Relaxed structures: NaSbO3/AgTaO3 on SrHf0.25Ti0.75O3(001)

Each layer is strained to the substrate's lattice, and an alloy is one ordered cell. In a superlattice, the layers' middles were held while the interfaces relaxed.

Bulk AgTaO3, strained in its (001) plane, started from a⁻a⁻c⁺ tilts (AgTaO3), relaxed in r2SCAN:
{"group": "Pnma", "cell": {"a": 5.588, "b": 7.816, "c": 5.588}, "sites": [["Ag", "4c", 0.0047, 0.75, 0.4976], ["O", "4c", 0.0047, 0.25, 0.0639], ["O", "8d", 0.2347, 0.0322, 0.7345], ["Ta", "4a", 0, 0, 0]]}

Bulk AgTaO3, strained in its (001) plane, started from a⁻a⁻c⁻ tilts (AgTaO3), relaxed in r2SCAN:
{"group": "C2/c", "cell": {"a": 9.552, "b": 5.588, "c": 5.588, "beta": 124.97}, "sites": [["Ag", "4e", 0, 0.2497, 0.25], ["O", "4e", 0, 0.3096, 0.75], ["O", "8f", 0.2202, 0.0229, 0.2435], ["Ta", "4c", 0.25, 0.25, 0]]}

A superlattice of the two layers (11 Ag, 13 Na, 72 O, 13 Sb and 11 Ta atoms), relaxed in r2SCAN:
120
Lattice="5.588 0 0 0 5.588 0 0 0.3113 46.2567" pbc="T T T"
Ta 0.017 0.021 0.023
Sb 2.789 2.81 0.02
O 4.05 1.264 0.274
O 4.322 4.059 0.276
O 0.352 0.033 1.97
Ag 2.812 0.03 1.974
O 2.404 2.822 1.955
Ag 5.577 2.816 1.956
O 4.313 1.567 3.681
O 4.073 4.372 3.686
Ta 0.075 0.041 3.933
Ta 2.866 2.847 3.902
O 1.52 1.339 4.163
O 1.279 4.12 4.161
Ag 2.805 0.088 5.877
O 5.248 0.087 5.876
Ag 0.012 2.872 5.87
O 3.127 2.877 5.865
O 1.269 1.637 7.595
O 1.525 4.431 7.595
Ta 0 0.113 7.828
Ta 2.794 2.907 7.828
O 4.063 1.384 8.061
O 4.319 4.178 8.061
O 0.333 0.141 9.785
Ag 2.796 0.141 9.785
O 2.461 2.936 9.785
Ag 5.586 2.936 9.785
O 4.319 1.693 11.509
O 4.063 4.487 11.509
Ta 0 0.17 11.742
Ta 2.794 2.964 11.742
O 1.525 1.44 11.975
O 1.269 4.234 11.975
Ag 2.792 0.198 13.699
O 5.255 0.198 13.699
Ag 0.002 2.992 13.699
O 3.127 2.992 13.699
O 1.269 1.747 15.419
O 1.524 4.541 15.416
Ta 0.008 0.185 15.657
Ta 2.791 2.979 15.654
O 4.072 1.506 15.892
O 4.309 4.299 15.89
O 0.342 0.249 17.612
Ag 2.807 0.26 17.611
O 2.445 3.051 17.61
Ag 5.572 3.053 17.621
O 4.276 1.765 19.321
O 4.091 4.576 19.321
Ta 0.018 0.359 19.567
Ta 2.789 3.154 19.555
O 1.506 1.575 19.806
O 1.319 4.397 19.818
O 5.187 0.268 21.506
Na 2.789 0.416 21.511
Ag 0.007 3.137 21.49
O 3.191 3.069 21.505
O 1.219 1.89 23.089
O 1.623 4.718 23.119
Sb 0.002 0.298 23.424
Sb 2.805 3.107 23.43
O 4.003 1.526 23.746
O 4.375 4.334 23.789
O 0.493 0.434 25.329
Na 5.543 2.925 25.333
O 2.298 3.204 25.33
Na 2.838 5.731 25.324
O 4.003 1.53 26.889
O 4.38 4.323 26.89
Sb 5.587 0.311 27.233
Sb 2.795 3.105 27.234
O 1.21 1.885 27.579
O 1.585 4.679 27.572
O 5.089 0.201 29.136
Na 2.745 0.483 29.135
O 3.293 2.996 29.136
Na 0.049 3.277 29.136
O 1.212 1.884 30.694
O 1.582 4.678 30.694
Sb 0 0.311 31.038
Sb 2.794 3.105 31.038
O 4.006 1.533 31.383
O 4.376 4.327 31.383
O 0.5 0.421 32.94
Na 5.539 2.934 32.94
O 2.294 3.215 32.94
Na 2.843 5.728 32.94
O 4.006 1.533 34.498
O 4.376 4.327 34.498
Sb 0 0.311 34.843
Sb 2.794 3.105 34.843
O 1.212 1.884 35.187
O 1.582 4.678 35.187
Na 2.745 0.483 36.745
O 3.294 2.995 36.745
Na 0.049 3.277 36.745
O 5.088 5.789 36.745
O 1.211 1.885 38.304
O 1.583 4.68 38.302
Sb 0 0.313 38.646
Sb 2.794 3.107 38.649
O 4.006 1.534 38.994
O 4.378 4.329 38.994
O 0.5 0.423 40.549
Na 5.539 2.937 40.554
O 2.296 3.222 40.551
Na 2.844 5.729 40.553
O 4.001 1.532 42.117
O 4.381 4.324 42.123
Sb 0.001 0.313 42.448
Sb 2.793 3.106 42.456
O 1.211 1.893 42.793
O 1.586 4.684 42.8
Na 2.773 0.459 44.364
O 3.271 3.017 44.362
Na 0.038 3.255 44.362
O 5.178 5.843 44.356
O 1.278 1.824 45.98
O 1.51 4.617 45.974
